Relaxed crystal structures

Y2NiIr3 (R-3m), relaxed in r2SCAN:
{"group": "R-3m", "cell": {"a": 5.362, "c": 12.364}, "sites": [["Y", "6c", 0, 0, 0.374], ["Ni", "3a", 0, 0, 0], ["Ir", "9d", 0.5, 0, 0.5]]}

Pr2Ir3Al (P63/mmc), relaxed in r2SCAN:
{"group": "P6_3/mmc", "cell": {"a": 5.669, "c": 8.153}, "sites": [["Pr", "4f", "1/3", "2/3", 0.0635], ["Ir", "6h", 0.8327, 0.6654, 0.25], ["Al", "2a", 0, 0, 0]]}

Pr2Ir3Al (R-3m), relaxed in r2SCAN:
{"group": "R-3m", "cell": {"a": 5.69, "c": 12.176}, "sites": [["Pr", "6c", 0, 0, 0.3733], ["Al", "3a", 0, 0, 0], ["Ir", "9d", 0.5, 0, 0.5]]}

Pr2Ir3Al (P63/mmc), relaxed in PBEsol:
{"group": "P6_3/mmc", "cell": {"a": 5.606, "c": 8.151}, "sites": [["Pr", "4f", "1/3", "2/3", 0.065], ["Ir", "6h", 0.8319, 0.6638, 0.25], ["Al", "2a", 0, 0, 0]]}

Sc2Ir3Al (Cmmm), relaxed in r2SCAN:
{"group": "Cmmm", "cell": {"a": 4.428, "b": 13.272, "c": 3.159}, "sites": [["Sc", "4i", 0, 0.3357, 0], ["Ir", "2c", 0.5, 0, 0.5], ["Ir", "4j", 0, 0.1609, 0.5], ["Al", "2a", 0, 0, 0]]}

Sc2Ir3Al (P-3m1), relaxed in r2SCAN:
{"group": "P-3m1", "cell": {"a": 4.436, "c": 5.438}, "sites": [["Al", "1a", 0, 0, 0], ["Sc", "2d", "1/3", "2/3", 0.3259], ["Ir", "1b", 0, 0, 0.5], ["Ir", "2d", "1/3", "2/3", 0.8365]]}

Mg2ZrIr3 (Cmmm), relaxed in r2SCAN:
{"group": "Cmmm", "cell": {"a": 4.49, "b": 13.444, "c": 6.261}, "sites": [["Mg", "2a", 0, 0, 0], ["Mg", "2d", 0, 0, 0.5], ["Mg", "4i", 0, 0.3321, 0], ["Zr", "4j", 0, 0.3383, 0.5], ["Ir", "4l", 0, 0.5, 0.2414], ["Ir", "8n", 0, 0.1669, 0.246]]}

Mg2ZrIr3 (P-3m1), relaxed in r2SCAN:
{"group": "P-3m1", "cell": {"a": 4.477, "c": 5.452}, "sites": [["Zr", "1a", 0, 0, 0], ["Mg", "2d", "1/3", "2/3", 0.3416], ["Ir", "1b", 0, 0, 0.5], ["Ir", "2d", "1/3", "2/3", 0.8322]]}
